Relaxed surfaces of W4B4Be (Cmcm)

Miller indices refer to the conventional cell with roughly a = 3.1 Å, b = 36.7 Å, c = 3.1 Å. A slab's termination, or an adsorbate's site, needn't be the most stable one. Unless it was free, the lattice is the bulk crystal's, which may come from another functional.

A (010) slab (8 B, 2 Be and 8 W atoms), relaxed in PBEsol with the first 8 atoms held:
18
Lattice="3.1176 0 0 0 3.117 0 0 0 31.995" pbc="T T F"
W 0 2.338 12.257
W 1.559 0.779 14.039
B 0 2.338 14.719
Be 1.559 2.338 15.789
W 0 0.779 16.75
B 1.559 2.338 17.649
B 0 2.338 18.612
W 1.559 0.779 19.321
B 0 0.779 7.566
W 1.559 2.338 8.017
W 0 0.779 9.845
B 1.559 2.338 10.5
B 1.559 0.779 11.567
W 0 2.338 21.071
B 1.559 0.779 21.789
B 0 0.779 22.799
W 1.559 2.338 23.522
Be 0 0.779 24.773

A (151) slab (40 B, 10 Be and 40 W atoms), relaxed in PBEsol:
90
Lattice="4.4086 0 0 1.1032 19.1358 0 0 0 24.2444" pbc="T T F"
B 1.648 17.558 7.372
Be 0.57 6.918 7.463
B 1.633 10.053 7.501
B 1.656 2.683 7.56
B 4.948 14.22 7.628
Be 4.937 16.05 7.644
B 2.699 1.263 7.715
W 3.817 18.079 7.721
W 3.816 10.646 7.833
W 3.847 3.233 7.922
B 0.545 8.727 7.903
B 3.787 12.981 7.887
W 2.716 15.081 7.975
W 0.512 0.643 8.092
W 2.725 7.932 8.09
B 3.809 5.629 8.189
W 1.596 12.331 8.193
W 1.618 4.916 8.296
B 3.871 16.626 9.376
B 3.874 9.276 9.549
B 3.87 1.94 9.688
Be 2.793 6.283 9.748
B 2.756 13.611 9.692
W 1.633 17.346 9.676
W 1.614 9.984 9.821
W 1.687 2.593 9.918
W 4.95 14.513 9.982
W 0.573 7.203 10.075
W 3.844 19.064 10.131
W 3.819 11.683 10.237
Be 2.751 15.377 10.244
B 0.543 0.599 10.348
W 3.878 4.302 10.327
B 2.76 8.059 10.315
B 1.612 12.372 10.435
B 1.668 4.962 10.527
B 1.645 16.085 11.588
B 1.666 8.656 11.675
B 1.652 1.282 11.773
B 4.946 12.982 11.81
W 3.859 16.754 11.762
Be 0.571 5.657 11.9
W 3.87 9.357 11.854
W 3.858 1.965 11.963
W 2.74 13.826 12.066
W 2.772 6.579 12.179
Be 4.942 14.748 12.345
W 1.655 18.441 12.281
B 0.567 7.423 12.434
W 1.642 11.048 12.39
W 1.653 3.651 12.482
B 3.861 19.123 12.472
B 3.847 11.749 12.569
B 3.868 4.32 12.657
B 3.844 15.443 13.718
B 3.9 8.034 13.81
B 3.867 0.67 13.896
B 2.753 12.346 13.929
W 1.635 16.103 13.918
Be 2.761 5.028 14.001
W 1.693 8.722 14.007
W 1.669 1.341 14.113
W 4.94 13.202 14.169
W 0.563 5.892 14.263
W 3.826 17.812 14.326
W 3.899 10.421 14.424
Be 2.719 14.122 14.497
W 3.88 3.059 14.568
B 2.756 6.795 14.553
B 1.643 18.466 14.557
B 1.638 11.13 14.695
B 1.641 3.779 14.868
W 3.894 15.49 15.948
W 3.917 8.074 16.051
B 1.704 14.776 16.055
W 3.898 0.627 16.152
W 2.787 12.473 16.154
W 2.797 5.324 16.27
B 4.968 11.678 16.342
W 1.666 17.172 16.322
B 1.725 7.424 16.357
W 1.697 9.76 16.412
B 1.71 0.006 16.53
W 1.696 2.327 16.523
Be 0.576 4.355 16.6
B 0.565 6.185 16.616
B 3.879 10.353 16.743
B 3.857 17.723 16.685
Be 4.942 13.487 16.781
B 3.864 2.847 16.873

A (131) slab (40 B, 10 Be and 40 W atoms), relaxed in PBEsol:
90
Lattice="4.4086 0 0 -1.1015 18.621 0 0 0 25.8065" pbc="T T F"
B 1.678 15.859 7.388
W -0.57 16.439 7.698
Be 0.544 14.426 7.83
B 0.564 0.125 7.926
B 0.549 12.616 8.028
W 1.636 18.083 8.005
B 1.628 8.463 8.325
W 2.737 13.52 8.28
B -0.616 11.408 8.378
Be 0.546 5.333 8.619
W 3.814 9.093 8.589
B 1.591 1.34 8.679
W 1.602 10.803 8.779
B 0.533 7.183 8.865
W 2.713 6.42 9.128
W 3.809 1.642 9.317
B 3.792 4.092 9.466
B -0.512 15.179 9.521
W 1.595 3.437 9.644
W 1.652 15.941 9.711
W -0.528 17.646 10.034
B 2.754 12.232 10.143
B 1.665 18.349 10.166
W 0.548 13.157 10.341
B 3.872 7.913 10.436
Be 2.76 14.042 10.505
W 1.612 8.653 10.632
Be 2.788 4.956 10.938
W -0.584 10.377 10.883
B 1.619 11.08 11.004
W 0.568 5.927 11.176
B 3.858 0.633 11.319
B 2.759 6.789 11.326
W 1.648 1.296 11.465
W 3.86 3.058 11.748
B 1.648 3.723 11.841
B 1.656 14.888 11.778
W -0.546 15.574 11.877
W 1.655 17.3 12.169
B 0.54 11.841 12.311
B -0.548 17.999 12.308
W 2.744 12.705 12.48
B 1.66 7.528 12.611
W 3.866 8.253 12.722
Be 0.54 13.652 12.67
Be 0.562 4.578 13.136
W 1.645 9.976 13.085
B -0.558 10.701 13.196
W 2.767 5.525 13.327
B 1.65 0.23 13.498
B 0.563 6.389 13.496
W 3.855 0.93 13.638
W 1.648 2.656 13.93
B 3.855 3.342 14.028
B -0.546 14.507 13.966
W 1.651 15.172 14.059
W -0.545 16.934 14.342
B 2.752 11.441 14.48
B 1.653 17.597 14.488
W 0.534 12.302 14.631
B 3.892 7.149 14.803
W 1.687 7.852 14.924
Be 2.723 13.274 14.869
W -0.51 9.577 15.175
Be 2.751 4.187 15.301
B 1.639 10.317 15.371
W 0.554 5.073 15.465
B 2.744 18.501 15.64
B 2.757 5.998 15.663
W 1.631 0.584 15.773
W 3.859 2.289 16.095
W -0.493 14.793 16.163
B 1.614 3.051 16.286
B 1.719 14.138 16.34
W 1.702 16.588 16.49
W 2.798 11.81 16.678
B 0.569 11.047 16.941
W 3.909 7.426 17.028
B -0.489 16.889 17.128
W 1.697 9.136 17.218
Be 0.556 12.897 17.187
B 1.718 6.821 17.429
W 2.774 4.709 17.527
B -0.526 9.767 17.481
W 3.875 0.146 17.801
B 0.554 5.614 17.779
B 0.538 18.105 17.88
Be 0.559 3.804 17.976
W 1.672 1.79 18.108
B 3.833 2.37 18.418

A (111) slab (40 B, 10 Be and 40 W atoms), relaxed in PBEsol:
90
Lattice="4.4086 0 0 1.1024 18.3582 0 0 0 25.4344" pbc="T T F"
Be 4.947 13.668 7.311
B 4.912 11.836 7.431
W 2.722 12.587 7.666
B 3.87 0.533 7.781
B 3.832 10.561 7.794
B 1.67 3.453 7.877
W 1.635 1.151 8.005
W 3.837 2.833 8.065
B 1.669 7.691 8.256
B 1.585 17.537 8.253
W 3.82 8.372 8.434
W 1.631 10.101 8.388
B 3.782 14.67 8.432
Be 0.559 4.735 8.741
W 1.6 15.291 8.756
W 3.801 17.096 8.824
B 0.57 6.575 9.078
W 2.734 5.679 9.239
B 2.742 11.677 9.648
W 4.943 12.572 9.734
Be 2.769 13.532 9.72
B 1.667 0.425 10.06
W 3.883 1.139 10.075
W 1.663 2.883 10.143
B 3.903 3.664 10.117
B 3.872 7.403 10.405
W 1.624 8.164 10.524
W 3.83 9.905 10.549
B 1.616 10.624 10.587
B 1.621 14.515 10.84
W 3.849 15.193 10.901
W 1.643 16.966 10.994
B 3.857 17.646 10.993
Be 2.775 4.563 11.314
W 0.583 5.483 11.318
B 2.756 6.406 11.419
B 4.954 11.538 11.821
W 2.763 12.425 11.865
Be 4.959 13.387 11.94
B 3.859 0.284 12.226
W 1.655 0.993 12.245
W 3.871 2.751 12.32
B 1.678 3.434 12.381
B 1.663 7.319 12.618
W 3.871 8.032 12.628
W 1.638 9.797 12.806
B 3.846 10.51 12.816
B 3.831 14.395 13.053
W 1.638 15.078 13.115
W 3.854 16.836 13.19
B 1.65 17.545 13.209
Be 0.55 4.442 13.494
W 2.746 5.404 13.57
B 0.555 6.29 13.613
B 2.753 11.423 14.015
W 4.927 12.346 14.116
Be 2.734 13.265 14.12
B 1.652 0.182 14.441
W 3.866 0.863 14.44
W 1.66 2.636 14.533
B 3.889 3.314 14.595
B 3.893 7.205 14.847
W 1.679 7.924 14.885
W 3.886 9.665 14.911
B 1.637 10.426 15.029
B 1.607 14.165 15.317
W 3.846 14.945 15.291
W 1.626 16.69 15.36
B 3.842 17.404 15.374
Be 2.74 4.297 15.715
W 0.567 5.257 15.7
B 2.768 6.152 15.786
W 2.775 12.15 16.196
B 4.939 11.253 16.357
W 1.708 0.733 16.611
W 3.91 2.538 16.678
Be 4.951 13.094 16.693
B 1.727 3.159 17.003
W 3.878 7.727 17.047
W 1.69 9.457 17.001
B 3.924 0.292 17.181
B 3.84 10.138 17.179
W 1.672 14.996 17.37
W 3.874 16.678 17.43
B 1.678 7.267 17.641
B 3.84 14.376 17.557
B 1.639 17.296 17.654
W 2.787 5.242 17.769
B 0.597 5.993 18.003
Be 0.562 4.161 18.123

A (101) slab (80 B, 20 Be and 80 W atoms), relaxed in PBEsol with the first 72 atoms held:
180
Lattice="4.4086 0 0 0 36.6502 0 0 0 26.8636" pbc="T T F"
Be 2.755 4.744 11.779
W 0.551 5.705 11.779
B 2.755 6.605 11.779
B 0.551 11.72 11.779
W 2.755 12.62 11.779
Be 0.551 13.581 11.779
B 0.551 18.844 11.779
W 2.755 19.538 11.779
W 0.551 21.32 11.779
B 2.755 21.999 11.779
B 2.755 25.893 11.779
W 0.551 26.602 11.779
W 2.755 28.373 11.779
B 0.551 29.082 11.779
B 0.551 32.976 11.779
W 2.755 33.655 11.779
W 0.551 35.437 11.779
B 2.755 36.131 11.779
B 3.857 0.519 12.881
W 1.652 1.213 12.881
W 3.857 2.995 12.881
B 1.652 3.674 12.881
B 1.652 7.568 12.881
W 3.857 8.277 12.881
W 1.652 10.048 12.881
B 3.857 10.757 12.881
B 3.857 14.651 12.881
W 1.652 15.33 12.881
W 3.857 17.112 12.881
B 1.652 17.806 12.881
Be 1.652 23.07 12.881
W 3.857 24.03 12.881
B 1.652 24.93 12.881
B 3.857 30.045 12.881
W 1.652 30.945 12.881
Be 3.857 31.906 12.881
Be 0.55 4.744 13.983
W 2.754 5.705 13.983
B 0.55 6.605 13.983
B 2.754 11.72 13.983
W 0.55 12.62 13.983
Be 2.754 13.581 13.983
B 2.754 18.844 13.983
W 0.55 19.538 13.983
W 2.754 21.32 13.983
B 0.55 21.999 13.983
B 0.55 25.893 13.983
W 2.754 26.602 13.983
W 0.55 28.373 13.983
B 2.754 29.082 13.983
B 2.754 32.976 13.983
W 0.55 33.655 13.983
W 2.754 35.437 13.983
B 0.55 36.131 13.983
B 1.652 0.519 15.085
W 3.856 1.213 15.085
W 1.652 2.995 15.085
B 3.856 3.674 15.085
B 3.856 7.568 15.085
W 1.652 8.277 15.085
W 3.856 10.048 15.085
B 1.652 10.757 15.085
B 1.652 14.651 15.085
W 3.856 15.33 15.085
W 1.652 17.112 15.085
B 3.856 17.806 15.085
Be 3.856 23.07 15.085
W 1.652 24.03 15.085
B 3.856 24.93 15.085
B 1.652 30.045 15.085
W 3.856 30.945 15.085
Be 1.652 31.906 15.085
B 0.588 33.123 7.331
B 2.772 36.073 7.348
W 2.745 33.765 7.531
W 0.54 35.431 7.551
B 3.807 0.727 7.898
Be 3.852 31.795 8.009
B 1.66 3.522 8.442
B 3.892 14.774 8.429
B 1.67 17.73 8.448
W 1.613 1.173 8.485
B 3.86 30.048 8.537
W 3.82 2.908 8.616
W 1.639 15.423 8.625
W 1.637 30.991 8.613
W 3.844 17.088 8.65
B 2.706 19.031 9.003
Be 0.528 4.882 9.113
Be 2.736 13.439 9.087
B 2.7 28.922 9.107
B 0.565 21.831 9.532
B 2.797 32.847 9.539
B 0.545 6.641 9.625
B 2.753 11.688 9.624
W 0.51 19.474 9.594
B 0.552 25.992 9.573
W 0.508 28.403 9.615
W 0.552 33.645 9.588
W 2.775 35.392 9.621
B 0.557 36.106 9.632
W 2.716 5.69 9.707
W 0.517 12.656 9.704
W 2.711 21.207 9.717
W 2.716 26.687 9.733
B 3.799 7.707 10.346
B 1.594 10.626 10.348
Be 3.842 23.094 10.387
B 3.856 24.943 10.499
B 1.649 0.552 10.646
W 3.846 1.254 10.649
B 3.882 3.809 10.616
B 1.697 14.507 10.627
W 1.636 3.023 10.702
W 1.605 8.261 10.737
W 3.808 10.068 10.738
W 3.856 15.309 10.684
W 1.671 17.053 10.721
B 3.863 17.761 10.734
W 1.603 24.048 10.733
B 1.667 30.049 10.684
W 3.861 30.988 10.707
Be 1.66 31.901 10.7
B 0.545 18.853 16.144
W 2.728 19.565 16.127
W 2.8 28.358 16.134
W 2.809 33.648 16.119
Be 2.738 4.715 16.238
W 0.547 5.709 16.163
B 2.766 6.585 16.193
B 0.563 11.741 16.189
W 2.752 12.606 16.161
Be 0.531 13.611 16.229
W 0.542 21.307 16.203
B 2.768 22.017 16.215
B 2.792 25.905 16.236
W 0.586 26.627 16.2
B 0.539 29.122 16.179
W 0.587 35.452 16.17
B 0.618 33.007 16.384
B 2.813 35.934 16.691
W 1.678 1.244 17.129
W 3.908 2.972 17.22
W 1.709 10.016 17.249
W 1.711 15.344 17.218
W 3.864 24.008 17.227
B 1.659 24.911 17.247
W 1.699 30.828 17.172
B 3.865 0.59 17.315
B 1.654 7.536 17.263
W 3.913 8.311 17.251
B 3.859 10.796 17.264
W 3.892 17.153 17.26
Be 1.628 23.045 17.292
B 1.721 3.611 17.532
B 3.929 14.727 17.51
Be 3.866 31.986 17.483
B 3.877 30.123 17.586
B 1.707 17.635 17.769
W 0.572 19.595 18.202
W 0.594 28.298 18.22
W 2.796 5.851 18.294
W 0.6 12.489 18.285
W 2.795 21.317 18.328
B 2.758 18.941 18.376
W 2.783 26.572 18.385
B 2.77 28.979 18.358
Be 0.547 4.669 18.576
Be 2.766 13.669 18.572
B 0.572 6.516 18.745
B 2.783 11.819 18.728
B 0.615 21.977 18.656
B 0.578 26.13 18.99
W 1.718 8.337 19.319
W 3.922 9.997 19.317
W 1.673 24.122 19.278
B 3.897 7.666 19.504
B 1.695 10.673 19.496
B 3.897 24.889 19.458
Be 3.851 23.059 19.683
